Relaxed surfaces of Sc3Pt7Si4 (C2/m)

Miller indices refer to the conventional cell with roughly a = 15.1 Å, b = 3.9 Å, c = 9.2 Å, beta = 123.9°. A slab's termination, or an adsorbate's site, needn't be the most stable one. Unless it was free, the lattice is the bulk crystal's, which may come from another functional.

A (112) slab (21 Pt, 9 Sc and 12 Si atoms), relaxed in RPBE:
42
Lattice="7.8544 0 0 3.0262 11.798 0 0 0 21.0673" pbc="T T F"
Si 4.378 8.274 7.514
Si 8.332 7.007 7.579
Pt 8.869 4.664 7.834
Pt 7.039 0.636 7.999
Pt 6.652 8.676 7.993
Pt 4.534 10.57 8.018
Sc 9.584 9.61 8.072
Pt 7.416 11.557 8.1
Sc 2.115 1.67 8.195
Pt 4.915 2.518 8.203
Si 7.286 3.029 8.326
Sc 5.87 5.79 8.337
Pt 2.745 6.9 8.429
Si 3.337 4.342 8.476
Si 3.272 11.328 9.848
Si 7.304 10.046 9.978
Pt 8.064 7.516 10.15
Pt 2.583 0.02 10.514
Sc 5.528 0.901 10.464
Pt 3.355 2.819 10.534
Pt 6.285 3.783 10.508
Sc 4.868 8.718 10.534
Pt 8.28 1.854 10.56
Sc 9.037 4.736 10.603
Pt 4.128 5.617 10.553
Pt 9.527 9.919 10.917
Si 2.433 7.389 11.089
Si 6.465 6.107 11.219
Si 3.374 1.295 12.591
Pt 6.992 10.535 12.638
Si 7.279 2.608 12.741
Sc 3.867 11.645 12.731
Pt 1.796 3.119 12.865
Sc 4.596 3.967 12.872
Pt 2.321 5.879 12.967
Pt 5.203 6.866 13.049
Sc 8.007 7.825 12.996
Pt 7.526 5.001 13.068
Pt 3.085 8.759 13.075
Pt 5.696 0.973 13.233
Si 9.259 10.428 13.488
Si 5.359 9.161 13.553

A (112) slab with N added as an adsorbate (1 N, 21 Pt, 9 Sc and 12 Si atoms), relaxed in RPBE with the first 25 atoms held:
43
Lattice="7.8544 0 0 3.0262 11.798 0 0 0 21.0673" pbc="T T F"
Si 8.332 7.007 6.329
Si 4.378 8.274 6.264
Pt 8.869 4.664 6.584
Pt 7.039 0.636 6.749
Pt 6.652 8.676 6.743
Sc 9.584 9.61 6.822
Pt 4.534 10.57 6.768
Sc 2.115 1.67 6.945
Pt 7.416 11.557 6.85
Pt 4.915 2.518 6.953
Si 7.286 3.029 7.076
Sc 5.87 5.79 7.087
Si 3.337 4.342 7.226
Pt 2.745 6.9 7.179
Si 3.272 11.328 8.598
Si 7.304 10.046 8.728
Pt 8.064 7.516 8.9
Sc 5.528 0.901 9.214
Pt 2.583 0.02 9.264
Pt 8.28 1.854 9.31
Pt 3.355 2.819 9.284
Pt 6.285 3.783 9.258
Pt 4.128 5.617 9.303
Sc 4.868 8.718 9.284
Sc 9.037 4.736 9.353
Pt 9.546 9.919 9.684
Si 2.43 7.371 9.788
Si 6.465 6.105 9.97
Si 3.341 1.311 11.311
Si 7.224 2.727 11.384
Pt 7.078 10.533 11.355
Pt 1.758 3.132 11.595
Sc 4.567 3.954 11.642
Pt 2.337 5.869 11.714
Sc 8.016 7.797 11.747
Sc 3.79 11.725 11.674
Pt 5.255 6.857 11.822
Pt 3.127 8.619 11.79
Pt 7.534 5.051 11.852
Pt 5.616 1.167 12.017
Si 5.382 9.189 12.256
Si 9.298 10.241 12.301
N 10.07 11.633 12.918

A (112) slab with N added as an adsorbate (1 N, 21 Pt, 9 Sc and 12 Si atoms), relaxed in RPBE with the first 25 atoms held:
43
Lattice="7.8544 0 0 3.0262 11.798 0 0 0 21.0673" pbc="T T F"
Si 8.332 7.007 6.329
Si 4.378 8.274 6.264
Pt 8.869 4.664 6.584
Pt 7.039 0.636 6.749
Pt 6.652 8.676 6.743
Sc 9.584 9.61 6.822
Pt 4.534 10.57 6.768
Sc 2.115 1.67 6.945
Pt 7.416 11.557 6.85
Pt 4.915 2.518 6.953
Si 7.286 3.029 7.076
Sc 5.87 5.79 7.087
Si 3.337 4.342 7.226
Pt 2.745 6.9 7.179
Si 3.272 11.328 8.598
Si 7.304 10.046 8.728
Pt 8.064 7.516 8.9
Sc 5.528 0.901 9.214
Pt 2.583 0.02 9.264
Pt 8.28 1.854 9.31
Pt 3.355 2.819 9.284
Pt 6.285 3.783 9.258
Pt 4.128 5.617 9.303
Sc 4.868 8.718 9.284
Sc 9.037 4.736 9.353
Pt 9.598 9.87 9.678
Si 6.459 6.114 9.998
Si 2.471 7.425 9.99
Pt 6.973 10.496 11.127
Si 3.355 1.249 11.302
Sc 3.671 11.536 11.444
Si 7.248 2.489 11.521
Pt 1.787 3.026 11.62
Sc 4.617 3.954 11.598
Pt 2.312 5.769 11.726
Pt 5.101 7.005 11.711
Pt 7.513 4.889 11.79
Sc 8.057 7.672 11.845
Pt 5.65 0.849 12.029
Pt 3.036 8.92 12.053
Si 5.579 9.126 12.581
Si 8.961 10.297 12.698
N 7.392 9.337 12.989
